Relaxed point defects in CdMg15O16 (Im-3m)

Each is one defect in a periodic cell, named by the atoms that it adds and removes. Nearby atoms may have rearranged, and its site needn't be the most stable one. Unless it was free, the lattice is the bulk crystal's, which may come from another functional.

Mg in place of one O atom (Cd4Mg61O63, charge +1, atomic moments summing to 0.5 μB), loosely relaxed in r2SCAN:
128
Lattice="-8.4937 -8.4937 0 -8.4937 0 -8.4937 0 -8.4937 -8.4937" pbc="T T T"
O -12.747 -12.705 -14.962
O -14.854 -14.836 -14.839
Mg -12.75 -14.778 -14.778
O -10.627 -10.614 -14.843
Mg -8.547 -10.617 -14.811
Mg -6.337 -8.472 -14.763
O -8.498 -8.49 -14.736
Mg -10.592 -10.583 -12.753
O -12.746 -14.959 -12.705
O -14.988 -12.721 -12.723
Cd -12.75 -12.735 -12.738
O -10.516 -12.729 -12.73
Mg -8.51 -12.733 -12.736
O -8.507 -10.615 -12.729
Mg -6.399 -10.598 -12.72
O -12.756 -10.495 -12.746
O -10.635 -8.49 -12.726
Mg -8.503 -8.487 -12.733
O -6.369 -8.49 -12.72
Mg -4.23 -8.487 -12.687
Mg -10.601 -6.389 -12.744
O -8.498 -6.366 -12.736
Mg -6.405 -6.384 -12.716
Mg -12.665 -10.716 -10.711
O -8.505 -8.495 -10.734
O -10.63 -14.84 -10.615
Mg -8.556 -14.803 -10.618
Mg -10.594 -12.751 -10.584
O -8.507 -12.725 -10.617
Mg -6.399 -12.717 -10.599
O -14.839 -10.596 -10.583
O -10.641 -10.612 -10.613
Mg -8.503 -10.63 -10.633
O -6.378 -10.613 -10.614
Mg -4.243 -10.591 -10.591
O -12.842 -8.503 -10.626
Mg -10.644 -8.487 -10.633
Mg -6.343 -8.498 -10.632
O -4.232 -8.491 -10.604
Mg -2.121 -8.489 -10.603
Mg -12.758 -6.368 -10.594
O -10.637 -6.375 -10.611
Mg -8.499 -6.364 -10.647
O -6.376 -6.383 -10.613
Mg -4.24 -6.394 -10.583
O -8.496 -4.25 -10.613
Mg -6.406 -4.286 -10.602
Mg -10.611 -4.232 -10.604
O -12.754 -12.749 -10.496
Mg -14.035 -9.273 -9.288
Mg -6.347 -14.757 -8.474
O -8.505 -14.725 -8.489
O -10.637 -12.722 -8.49
Mg -8.506 -12.728 -8.487
O -6.37 -12.717 -8.491
Mg -4.231 -12.689 -8.488
O -8.503 -10.732 -8.496
O -12.847 -10.63 -8.512
Mg -10.641 -10.631 -8.488
Mg -6.342 -10.63 -8.498
O -4.232 -10.604 -8.492
Mg -2.116 -10.6 -8.489
Cd -16.546 -8.519 -8.53
O -10.672 -8.487 -8.488
Cd -8.459 -8.504 -8.507
O -6.232 -8.495 -8.495
Mg -4.2 -8.495 -8.494
O -2.145 -8.494 -8.496
Mg -6.344 -6.389 -8.495
O -4.23 -6.382 -8.49
Mg -2.101 -6.391 -8.485
Mg -10.578 -6.278 -8.501
O -8.511 -6.274 -8.495
O -12.687 -6.243 -8.461
O -6.394 -4.365 -8.477
Mg -8.572 -4.31 -8.496
Mg -4.242 -4.291 -8.487
O -10.627 -4.242 -8.491
O -8.578 -2.339 -8.451
Mg -6.625 -2.504 -8.277
Mg -12.457 -8.12 -8.108
O -4.267 -4.243 -6.484
Mg -10.602 -12.743 -6.389
O -8.498 -12.733 -6.367
Mg -6.405 -12.713 -6.385
Mg -12.757 -10.592 -6.37
O -10.637 -10.611 -6.377
Mg -8.498 -10.646 -6.365
O -6.375 -10.611 -6.382
Mg -4.239 -10.582 -6.395
Mg -6.343 -8.494 -6.387
O -4.229 -8.49 -6.381
Mg -2.099 -8.486 -6.393
O -10.627 -6.361 -6.364
Mg -8.504 -6.352 -6.354
O -6.371 -6.378 -6.379
Mg -4.226 -6.4 -6.399
O -2.124 -6.362 -6.361
Mg -0.006 -6.358 -6.361
O -8.496 -4.259 -6.361
Mg -10.601 -4.225 -6.379
Mg -10.575 -8.501 -6.278
O -8.509 -8.494 -6.277
Mg -6.394 -4.316 -6.325
O -6.391 -2.153 -6.337
O -12.675 -8.457 -6.231
O -6.395 -8.477 -4.36
O -8.496 -10.612 -4.251
Mg -6.405 -10.601 -4.284
Mg -8.578 -8.496 -4.317
Mg -4.244 -8.486 -4.286
O -8.495 -6.358 -4.261
Mg -6.393 -6.32 -4.319
Mg -10.612 -10.604 -4.233
O -10.63 -8.491 -4.245
O -4.266 -6.483 -4.244
Mg -10.601 -6.379 -4.226
O -6.495 -4.241 -4.245
Cd -4.243 -4.24 -4.241
O -2.015 -4.246 -4.246
Mg -0.012 -4.245 -4.246
O -4.261 -2.008 -4.238
Mg -6.656 -8.259 -2.504
O -8.599 -8.451 -2.354
O -6.393 -6.328 -2.155
O -2.13 -2.13 -2.128
Mg -0.029 -2.123 -2.124
O -4.259 -4.237 -2.009

Cd in place of one O atom (Cd5Mg60O63, charge +2), loosely relaxed in r2SCAN:
128
Lattice="-8.4937 -8.4937 0 -8.4937 0 -8.4937 0 -8.4937 -8.4937" pbc="T T T"
O -12.748 -12.747 -14.986
O -14.873 -14.871 -14.872
O -10.616 -10.615 -14.866
Mg -8.502 -10.645 -14.834
O -8.489 -8.492 -14.727
Mg -6.407 -8.485 -14.54
O -12.747 -14.984 -12.749
O -14.981 -12.738 -12.74
Cd -12.733 -12.739 -12.741
O -10.503 -12.741 -12.742
Mg -8.502 -12.739 -12.742
Mg -10.601 -10.608 -12.738
O -8.493 -10.614 -12.737
Mg -6.393 -10.622 -12.699
O -12.752 -10.494 -12.733
O -10.625 -8.495 -12.735
Mg -8.525 -8.493 -12.706
O -6.367 -8.491 -12.652
Mg -4.225 -8.493 -12.702
Mg -10.599 -6.379 -12.739
O -8.491 -6.371 -12.737
Mg -6.391 -6.361 -12.698
Mg -10.576 -8.494 -10.666
O -8.489 -8.494 -10.728
O -10.617 -14.864 -10.617
Mg -8.505 -14.832 -10.649
Mg -10.6 -12.736 -10.609
O -8.493 -12.735 -10.616
Mg -6.392 -12.698 -10.624
O -14.873 -10.602 -10.602
Mg -12.748 -10.599 -10.601
O -10.623 -10.608 -10.608
Mg -8.488 -10.631 -10.632
O -6.365 -10.613 -10.614
Mg -4.245 -10.595 -10.596
O -12.772 -8.49 -10.567
Mg -6.338 -8.494 -10.624
O -4.236 -8.495 -10.617
Mg -12.747 -6.383 -10.605
O -10.623 -6.379 -10.61
Mg -8.49 -6.357 -10.633
O -6.366 -6.376 -10.614
Mg -4.245 -6.395 -10.596
Mg -6.392 -4.293 -10.628
Mg -10.599 -4.249 -10.61
O -8.492 -4.25 -10.615
O -12.752 -12.732 -10.496
O -8.489 -14.725 -8.495
Mg -6.408 -14.549 -8.492
O -10.627 -12.732 -8.495
Mg -8.526 -12.707 -8.495
O -6.367 -12.655 -8.494
Mg -4.225 -12.703 -8.495
Mg -10.576 -10.663 -8.494
O -8.487 -10.728 -8.494
O -12.776 -10.562 -8.494
Mg -6.337 -10.624 -8.495
O -4.235 -10.617 -8.495
Cd -14.641 -8.533 -8.505
Mg -12.358 -8.478 -8.49
O -10.559 -8.494 -8.495
Cd -8.398 -8.494 -8.495
O -6.216 -8.497 -8.497
Mg -4.24 -8.495 -8.496
O -2.276 -8.492 -8.495
Cd -0.174 -8.489 -8.493
O -12.765 -6.417 -8.495
Mg -6.339 -6.372 -8.495
O -4.238 -6.374 -8.495
Mg -10.574 -6.319 -8.494
O -8.491 -6.26 -8.495
Mg -2.165 -6.329 -8.495
O -10.624 -4.251 -8.495
Mg -8.528 -4.284 -8.495
O -6.369 -4.35 -8.494
Mg -4.223 -4.292 -8.495
Mg -6.409 -2.47 -8.493
O -8.486 -2.261 -8.494
O -4.257 -4.238 -6.494
Mg -10.6 -12.736 -6.38
O -8.492 -12.736 -6.373
Mg -6.391 -12.699 -6.364
Mg -12.749 -10.599 -6.387
O -10.624 -10.607 -6.38
Mg -8.489 -10.632 -6.357
O -6.366 -10.614 -6.377
Mg -4.246 -10.595 -6.395
O -12.771 -8.49 -6.422
Mg -6.339 -8.495 -6.37
O -4.238 -8.494 -6.375
Mg -12.747 -6.382 -6.385
O -10.622 -6.378 -6.379
Mg -8.49 -6.357 -6.358
O -6.366 -6.376 -6.377
Mg -4.245 -6.394 -6.395
O -2.123 -6.37 -6.373
O -8.491 -4.252 -6.374
Mg -6.392 -4.293 -6.362
Mg -10.599 -4.249 -6.379
O -6.38 -2.112 -6.386
Mg -10.574 -8.494 -6.322
O -8.489 -8.494 -6.261
Mg -2.165 -8.493 -6.331
Mg -0.01 -6.339 -6.341
Mg -10.6 -10.608 -4.251
O -8.493 -10.613 -4.251
Mg -6.393 -10.624 -4.292
O -10.625 -8.494 -4.254
Mg -8.527 -8.493 -4.284
O -6.368 -8.492 -4.345
Mg -4.224 -8.493 -4.291
Mg -10.599 -6.379 -4.251
O -8.491 -6.371 -4.254
Mg -6.391 -6.359 -4.294
O -4.258 -2.001 -4.257
O -4.255 -6.491 -4.242
O -6.488 -4.244 -4.249
Cd -4.24 -4.245 -4.249
O -2.01 -4.247 -4.248
Mg -0.008 -4.245 -4.247
Mg -6.409 -8.482 -2.461
O -8.487 -8.491 -2.262
Mg -0.008 -2.151 -2.153
Mg -2.164 0.001 -2.164
O -6.38 -6.379 -2.118
O -2.121 -2.121 -2.124
O -4.255 -4.254 -2.003
Mg -2.164 -2.162 -0.001

Cd in place of one O atom (Cd5Mg60O63, charge +4), loosely relaxed in r2SCAN:
128
Lattice="-8.4937 -8.4937 0 -8.4937 0 -8.4937 0 -8.4937 -8.4937" pbc="T T T"
O -12.739 -12.747 -14.976
O -14.853 -14.891 -14.839
O -10.587 -10.581 -14.846
O -8.227 -8.477 -14.592
Cd -6.536 -8.775 -12.818
O -12.887 -15.055 -12.744
Mg -14.894 -14.555 -12.737
O -14.985 -12.651 -12.745
Cd -12.722 -12.746 -12.744
O -10.499 -12.746 -12.745
Mg -10.661 -10.639 -12.743
O -8.399 -10.564 -12.738
O -12.752 -10.517 -12.745
O -10.757 -8.497 -12.746
Mg -8.922 -8.402 -12.733
O -8.466 -6.386 -12.743
O -8.254 -8.483 -10.879
O -6.366 -10.586 -10.683
O -6.364 -6.397 -10.653
O -10.632 -14.878 -10.635
O -8.486 -12.751 -10.632
Mg -10.595 -12.745 -10.592
Mg -8.483 -10.658 -10.64
O -14.869 -10.625 -10.624
Mg -12.762 -10.61 -10.617
O -10.593 -10.586 -10.639
Mg -4.253 -10.602 -10.575
O -12.767 -8.502 -10.636
Mg -10.763 -8.496 -10.618
O -4.287 -8.49 -10.649
Mg -12.764 -6.396 -10.616
O -10.604 -6.399 -10.64
Mg -4.242 -6.372 -10.579
Mg -8.486 -6.314 -10.634
Mg -10.595 -4.239 -10.588
O -8.494 -4.237 -10.622
Mg -6.39 -4.204 -10.581
O -12.743 -12.748 -10.513
Mg -6.288 -8.452 -10.277
Mg -14.847 -10.665 -8.555
O -14.748 -8.502 -8.629
Mg -12.724 -8.497 -8.575
O -8.491 -14.767 -8.476
Mg -12.732 -12.74 -8.496
O -10.618 -12.739 -8.495
Mg -8.506 -12.74 -8.497
O -6.372 -12.744 -8.5
O -8.486 -10.719 -8.521
O -12.751 -10.61 -8.499
Mg -10.641 -10.646 -8.503
O -4.254 -10.612 -8.494
O -10.736 -8.495 -8.518
Cd -8.52 -8.495 -8.517
O -2.242 -8.494 -8.474
Cd -0.029 -8.494 -8.481
O -12.75 -6.379 -8.507
O -4.257 -6.377 -8.488
Mg -10.642 -6.341 -8.504
O -8.493 -6.269 -8.519
Mg -2.15 -6.342 -8.491
Mg -12.73 -4.245 -8.499
O -10.615 -4.243 -8.498
Mg -8.503 -4.244 -8.494
O -6.372 -4.245 -8.491
Mg -10.639 -2.151 -8.487
O -8.479 -2.219 -8.468
Mg -6.354 -10.665 -8.447
O -6.255 -8.503 -8.393
Mg -4.236 -8.497 -8.434
Mg -6.356 -6.326 -8.449
Mg -14.769 -8.431 -6.769
O -4.263 -4.236 -6.47
Mg -8.484 -14.806 -6.358
Mg -10.595 -12.732 -6.405
O -8.493 -12.732 -6.372
Mg -6.389 -12.697 -6.414
Mg -12.749 -10.598 -6.412
O -10.643 -10.606 -6.35
Mg -8.483 -10.624 -6.359
O -6.375 -10.624 -6.375
Mg -4.27 -10.609 -6.379
Mg -10.589 -8.495 -6.391
O -4.28 -8.501 -6.365
Mg -2.279 -8.495 -6.376
Mg -12.733 -6.369 -6.413
O -10.632 -6.382 -6.361
Mg -8.492 -6.378 -6.361
O -6.38 -6.388 -6.383
Mg -4.274 -6.396 -6.382
O -2.109 -6.401 -6.355
O -8.482 -4.253 -6.361
Mg -6.394 -4.332 -6.43
Mg -10.591 -4.249 -6.401
O -12.789 -8.486 -6.341
O -8.502 -8.503 -6.278
Mg -6.372 -8.505 -6.338
Mg -8.475 -2.164 -6.345
O -6.361 -2.068 -6.289
Mg -8.504 -12.683 -4.25
O -8.485 -10.61 -4.251
Mg -6.392 -10.586 -4.253
O -10.538 -8.507 -4.251
Mg -8.471 -8.502 -4.254
O -6.381 -8.503 -4.252
Mg -4.305 -8.504 -4.252
O -4.26 -6.485 -4.252
Mg -10.534 -6.379 -4.251
O -8.502 -6.405 -4.253
Mg -6.394 -6.446 -4.253
Mg -2.186 -6.332 -4.251
Mg -8.521 -4.356 -4.251
O -6.496 -4.446 -4.252
Cd -4.213 -4.258 -4.251
O -2.011 -4.231 -4.251
Mg -10.501 -10.611 -4.25
Mg -12.42 -8.472 -4.239
Mg -6.402 -2.622 -4.219
O -4.488 -1.893 -4.244
O -8.502 -8.503 -2.228
Mg -6.372 -8.504 -2.172
Mg -8.484 -10.624 -2.145
Mg -10.589 -8.497 -2.109
Mg -8.493 -6.379 -2.146
O -6.379 -6.386 -2.123
Mg -6.396 -4.334 -2.063
O -2.147 -2.114 -2.148
O -4.262 -4.24 -2.03
Mg -6.354 -6.319 -0.062

Cd in place of one O atom (Cd5Mg60O63, charge -2, atomic moments summing to 1.1 μB), loosely relaxed in r2SCAN:
128
Lattice="-8.4937 -8.4937 0 -8.4937 0 -8.4937 0 -8.4937 -8.4937" pbc="T T T"
O -12.729 -12.717 -14.982
Mg -16.96 -14.888 -14.888
O -10.62 -10.628 -14.863
O -14.85 -14.753 -14.752
Mg -10.621 -8.5 -14.816
O -8.555 -8.503 -14.574
Mg -6.399 -8.5 -14.61
O -12.73 -10.509 -12.775
Mg -12.702 -8.498 -12.771
O -12.729 -14.982 -12.716
O -14.981 -12.746 -12.745
Cd -12.736 -12.745 -12.744
O -10.498 -12.746 -12.745
Mg -10.589 -10.607 -12.745
O -8.494 -10.635 -12.712
Mg -6.39 -10.639 -12.713
O -10.62 -8.499 -12.732
Mg -8.522 -8.499 -12.674
O -6.356 -8.498 -12.663
Mg -10.589 -6.39 -12.746
O -8.493 -6.363 -12.715
Mg -6.39 -6.359 -12.714
O -14.85 -10.742 -10.74
O -12.641 -8.497 -10.726
Mg -10.62 -8.498 -10.667
O -8.489 -8.497 -10.715
O -10.62 -14.864 -10.627
Mg -10.589 -12.746 -10.606
O -8.493 -12.713 -10.635
Mg -6.391 -12.714 -10.638
Mg -16.957 -10.602 -10.602
Mg -12.766 -10.582 -10.581
O -10.602 -10.623 -10.624
Mg -8.499 -10.645 -10.645
O -6.368 -10.611 -10.61
Mg -4.228 -10.602 -10.601
Mg -6.336 -8.498 -10.637
O -4.246 -8.5 -10.62
Mg -12.765 -6.413 -10.583
O -10.602 -6.371 -10.624
Mg -8.499 -6.35 -10.646
O -6.368 -6.387 -10.61
Mg -4.227 -6.397 -10.602
O -8.494 -4.281 -10.632
Mg -6.389 -4.284 -10.639
Mg -10.588 -4.249 -10.608
O -12.73 -12.776 -10.508
Mg -10.62 -14.815 -8.498
O -8.556 -14.57 -8.498
Mg -6.403 -14.609 -8.499
Mg -12.701 -12.772 -8.498
O -10.62 -12.732 -8.498
Mg -8.523 -12.672 -8.498
O -6.355 -12.663 -8.497
O -12.641 -10.728 -8.498
Mg -10.62 -10.668 -8.498
O -8.488 -10.715 -8.498
Mg -6.336 -10.636 -8.498
O -4.247 -10.621 -8.498
Cd -14.881 -8.502 -8.491
Mg -12.556 -8.5 -8.498
O -10.664 -8.497 -8.498
Cd -8.468 -8.498 -8.498
O -6.246 -8.5 -8.5
Mg -4.272 -8.499 -8.498
O -2.366 -8.506 -8.5
Cd -0.267 -8.483 -8.494
Mg -6.335 -6.363 -8.498
O -4.246 -6.378 -8.498
O -12.642 -6.274 -8.498
Mg -10.619 -6.33 -8.498
O -8.49 -6.28 -8.498
O -10.62 -4.264 -8.499
Mg -8.521 -4.319 -8.498
O -6.357 -4.339 -8.497
Mg -12.704 -4.228 -8.498
O -8.553 -2.415 -8.499
Mg -6.388 -2.394 -8.495
Mg -10.621 -2.178 -8.498
O -4.236 -4.283 -6.487
Mg -10.589 -12.746 -6.39
O -8.493 -12.714 -6.361
Mg -6.391 -12.715 -6.358
Mg -12.766 -10.582 -6.414
O -10.602 -10.624 -6.371
O -6.368 -10.611 -6.386
Mg -4.228 -10.602 -6.396
Mg -6.336 -8.499 -6.364
O -4.247 -8.499 -6.377
Mg -12.765 -6.414 -6.413
O -10.602 -6.372 -6.372
Mg -8.499 -6.351 -6.351
O -6.368 -6.387 -6.386
Mg -4.227 -6.397 -6.395
O -2.127 -6.371 -6.369
O -8.494 -4.282 -6.364
Mg -6.39 -4.285 -6.357
Mg -10.589 -4.25 -6.389
Mg -8.465 -2.109 -6.393
Mg -8.499 -10.646 -6.35
O -12.641 -8.498 -6.271
Mg -10.619 -8.498 -6.329
O -8.489 -8.498 -6.28
O -6.357 -2.25 -6.254
O -8.494 -10.634 -4.282
Mg -6.39 -10.639 -4.283
O -10.62 -8.499 -4.264
Mg -8.521 -8.5 -4.321
O -6.357 -8.498 -4.339
O -4.235 -6.488 -4.281
O -8.493 -6.364 -4.282
Mg -6.39 -6.359 -4.283
Mg -8.495 -4.251 -4.25
O -6.488 -4.252 -4.25
Cd -4.243 -4.252 -4.252
O -2.004 -4.252 -4.251
Mg -0.001 -4.251 -4.251
Mg -10.588 -10.608 -4.249
Mg -12.702 -8.499 -4.226
Mg -10.589 -6.39 -4.249
O -4.237 -2.016 -4.222
O -8.555 -8.503 -2.419
Mg -6.394 -8.496 -2.394
Mg -10.621 -8.5 -2.179
O -6.356 -6.257 -2.246
Mg -8.466 -6.395 -2.108
O -2.126 -2.135 -2.133
O -4.236 -4.224 -2.015

Cd in place of one O atom (Cd5Mg60O63, charge +3, atomic moments summing to 0.8 μB), loosely relaxed in r2SCAN:
128
Lattice="-8.4937 -8.4937 0 -8.4937 0 -8.4937 0 -8.4937 -8.4937" pbc="T T T"
O -12.757 -12.759 -14.989
O -14.892 -14.903 -14.904
O -10.619 -10.618 -14.862
Mg -8.52 -10.654 -14.825
O -8.487 -8.491 -14.744
Mg -6.435 -8.483 -14.525
O -12.757 -14.988 -12.761
O -14.982 -12.737 -12.739
Cd -12.736 -12.739 -12.741
O -10.508 -12.741 -12.741
Mg -8.504 -12.739 -12.741
Mg -10.607 -10.608 -12.734
O -8.493 -10.61 -12.737
Mg -6.394 -10.622 -12.689
O -12.762 -10.489 -12.719
O -10.629 -8.495 -12.727
Mg -8.528 -8.493 -12.703
Mg -4.228 -8.493 -12.688
Mg -10.606 -6.379 -12.735
O -8.492 -6.375 -12.738
Mg -6.394 -6.362 -12.689
O -6.367 -8.492 -12.647
Mg -8.52 -14.823 -10.657
Mg -10.544 -8.493 -10.667
O -8.478 -8.494 -10.73
O -10.619 -14.861 -10.62
Mg -10.607 -12.732 -10.609
O -8.494 -12.736 -10.612
Mg -6.394 -12.69 -10.623
O -14.892 -10.567 -10.567
Mg -12.757 -10.596 -10.6
O -10.632 -10.597 -10.598
Mg -8.482 -10.629 -10.63
O -6.361 -10.612 -10.612
Mg -4.242 -10.594 -10.595
Mg -6.329 -8.495 -10.618
O -4.226 -8.495 -10.614
Mg -12.755 -6.383 -10.602
O -10.63 -6.388 -10.601
Mg -8.483 -6.358 -10.632
O -6.36 -6.377 -10.613
Mg -4.242 -6.396 -10.595
Mg -10.606 -4.252 -10.61
Mg -6.395 -4.302 -10.627
O -8.492 -4.249 -10.612
O -12.762 -12.717 -10.49
O -12.835 -8.489 -10.5
Mg -10.653 -14.827 -8.495
O -8.488 -14.743 -8.495
Mg -6.431 -14.537 -8.493
O -10.63 -12.723 -8.496
Mg -8.525 -12.703 -8.494
O -6.366 -12.653 -8.494
Mg -4.227 -12.69 -8.495
Mg -10.543 -10.661 -8.495
O -8.477 -10.73 -8.494
Mg -6.328 -10.621 -8.495
O -4.225 -10.613 -8.496
O -12.845 -10.489 -8.494
Cd -14.507 -8.551 -8.512
Mg -12.267 -8.466 -8.488
O -10.497 -8.494 -8.496
Cd -8.362 -8.494 -8.495
O -6.196 -8.497 -8.496
Mg -4.221 -8.495 -8.496
O -2.23 -8.493 -8.495
Cd -0.114 -8.49 -8.494
O -12.822 -6.473 -8.495
Mg -6.331 -6.377 -8.495
O -4.227 -6.378 -8.495
Mg -10.545 -6.316 -8.495
O -8.482 -6.258 -8.495
O -6.368 -4.355 -8.494
O -10.627 -4.258 -8.495
Mg -8.533 -4.287 -8.494
Mg -4.228 -4.308 -8.495
Mg -6.444 -2.489 -8.491
O -8.485 -2.245 -8.493
O -12.83 -8.491 -6.484
O -4.267 -4.224 -6.5
Mg -10.606 -12.733 -6.381
O -8.493 -12.737 -6.377
Mg -6.394 -12.691 -6.365
Mg -12.757 -10.597 -6.389
O -10.632 -10.598 -6.391
Mg -8.483 -10.63 -6.359
O -6.361 -10.613 -6.377
Mg -4.242 -10.594 -6.397
Mg -6.33 -8.495 -6.374
O -4.227 -8.494 -6.378
Mg -12.755 -6.384 -6.387
O -10.629 -6.388 -6.39
Mg -8.484 -6.359 -6.359
O -6.361 -6.377 -6.377
Mg -4.242 -6.396 -6.396
O -2.126 -6.367 -6.37
Mg -10.606 -4.253 -6.38
O -8.491 -4.25 -6.377
Mg -6.394 -4.303 -6.362
O -6.399 -2.078 -6.418
Mg -10.544 -8.493 -6.322
O -8.48 -8.495 -6.258
Mg -2.158 -8.494 -6.335
Mg -0.026 -6.33 -6.333
Mg -10.607 -10.609 -4.255
O -8.493 -10.611 -4.251
Mg -6.395 -10.623 -4.301
O -10.629 -8.495 -4.263
Mg -8.53 -8.493 -4.287
O -6.368 -8.492 -4.349
Mg -4.228 -8.493 -4.305
Mg -10.606 -6.379 -4.255
O -8.491 -6.375 -4.252
Mg -6.394 -6.36 -4.302
O -4.267 -1.996 -4.271
O -4.264 -6.497 -4.228
O -6.488 -4.244 -4.249
Cd -4.242 -4.246 -4.25
O -2.014 -4.248 -4.25
Mg -0.011 -4.246 -4.248
Mg -6.439 -8.482 -2.476
Mg -10.652 -8.493 -2.162
O -8.486 -8.49 -2.246
Mg -0.026 -2.16 -2.163
O -6.398 -6.411 -2.085
O -2.124 -2.125 -2.127
O -4.265 -4.267 -2
Mg -2.158 -2.16 -0.001

Cd in place of one O atom (Cd5Mg60O63, charge +1, atomic moments summing to 0.7 μB), loosely relaxed in r2SCAN:
128
Lattice="-8.4937 -8.4937 0 -8.4937 0 -8.4937 0 -8.4937 -8.4937" pbc="T T T"
O -12.748 -12.744 -14.986
O -14.868 -14.864 -14.863
O -10.615 -10.618 -14.869
Mg -10.651 -8.495 -14.814
O -8.509 -8.502 -14.667
Mg -6.402 -8.499 -14.545
O -12.747 -14.984 -12.743
O -14.977 -12.742 -12.743
Cd -12.73 -12.744 -12.746
O -10.5 -12.744 -12.747
Mg -8.497 -12.738 -12.743
Mg -10.592 -10.609 -12.743
O -8.487 -10.621 -12.732
Mg -6.389 -10.626 -12.702
O -12.745 -10.504 -12.75
O -10.622 -8.495 -12.733
Mg -8.527 -8.493 -12.698
Mg -10.596 -6.381 -12.738
O -8.489 -6.365 -12.73
Mg -6.391 -6.362 -12.703
O -6.363 -8.493 -12.645
O -12.718 -8.499 -10.651
Mg -10.598 -8.494 -10.664
O -8.493 -8.491 -10.726
O -10.618 -14.867 -10.622
Mg -8.499 -14.843 -10.635
Mg -10.593 -12.74 -10.611
O -8.488 -12.725 -10.626
Mg -6.391 -12.701 -10.626
O -14.859 -10.626 -10.631
Mg -12.736 -10.604 -10.6
O -10.61 -10.616 -10.622
Mg -8.492 -10.63 -10.637
O -6.366 -10.611 -10.613
Mg -4.241 -10.596 -10.595
Mg -6.34 -8.493 -10.62
O -4.239 -8.495 -10.616
Mg -12.748 -6.399 -10.595
O -10.62 -6.372 -10.612
Mg -8.494 -6.35 -10.632
O -6.368 -6.374 -10.612
Mg -4.241 -6.395 -10.598
O -8.487 -4.252 -10.618
Mg -6.387 -4.284 -10.627
Mg -10.595 -4.248 -10.606
O -12.744 -12.751 -10.507
Mg -10.656 -14.805 -8.495
O -8.542 -14.632 -8.496
Mg -6.443 -14.534 -8.492
O -10.621 -12.731 -8.496
Mg -8.534 -12.683 -8.495
Mg -4.225 -12.71 -8.496
O -6.367 -12.639 -8.494
O -12.676 -10.683 -8.497
Mg -10.588 -10.669 -8.495
O -8.489 -10.717 -8.494
Mg -6.339 -10.615 -8.494
O -4.238 -10.616 -8.496
Mg -12.455 -8.55 -8.505
Cd -14.78 -8.466 -8.492
O -10.616 -8.493 -8.495
Cd -8.434 -8.485 -8.493
O -6.228 -8.492 -8.495
Mg -4.25 -8.494 -8.495
O -2.306 -8.499 -8.496
Cd -0.226 -8.445 -8.486
O -12.763 -6.383 -8.495
Mg -6.341 -6.363 -8.494
O -4.241 -6.375 -8.495
Mg -10.605 -6.332 -8.495
O -8.495 -6.252 -8.495
O -10.622 -4.254 -8.496
Mg -8.515 -4.271 -8.495
O -6.359 -4.334 -8.495
Mg -4.207 -4.288 -8.496
Mg -6.344 -2.426 -8.499
O -8.476 -2.278 -8.496
Mg -10.645 -2.166 -8.495
O -4.251 -4.255 -6.484
Mg -10.594 -12.739 -6.38
O -8.488 -12.725 -6.363
Mg -6.391 -12.7 -6.362
Mg -12.738 -10.603 -6.394
O -10.612 -10.614 -6.368
Mg -8.493 -10.629 -6.351
O -6.366 -10.611 -6.377
Mg -4.24 -10.596 -6.397
O -12.734 -8.498 -6.355
Mg -6.341 -8.493 -6.37
O -4.24 -8.494 -6.376
Mg -12.749 -6.398 -6.397
O -10.621 -6.373 -6.377
Mg -8.494 -6.351 -6.357
O -6.368 -6.374 -6.377
Mg -4.242 -6.394 -6.392
O -2.126 -6.372 -6.368
Mg -0.007 -6.348 -6.353
O -8.486 -4.252 -6.371
Mg -6.387 -4.283 -6.365
Mg -10.595 -4.248 -6.384
Mg -8.491 -2.137 -6.356
O -6.367 -2.126 -6.365
Mg -10.6 -8.494 -6.328
O -8.494 -8.491 -6.26
O -8.487 -10.619 -4.256
Mg -6.388 -10.627 -4.288
O -10.622 -8.495 -4.255
Mg -8.523 -8.494 -4.286
O -6.363 -8.494 -4.344
Mg -4.215 -8.497 -4.286
Mg -10.596 -6.382 -4.251
O -8.488 -6.367 -4.258
Mg -6.39 -6.364 -4.286
Mg -10.593 -10.608 -4.247
O -4.254 -6.489 -4.249
O -6.483 -4.248 -4.247
Cd -4.236 -4.249 -4.246
O -2.006 -4.249 -4.245
Mg -0.004 -4.244 -4.246
O -4.252 -2.009 -4.245
Mg -4.218 -0.003 -4.214
Mg -6.384 -8.506 -2.443
O -8.495 -8.502 -2.309
Mg -10.649 -8.495 -2.174
Mg -8.489 -10.631 -2.14
O -6.374 -6.376 -2.122
O -2.121 -2.123 -2.122
O -4.255 -4.251 -2.005
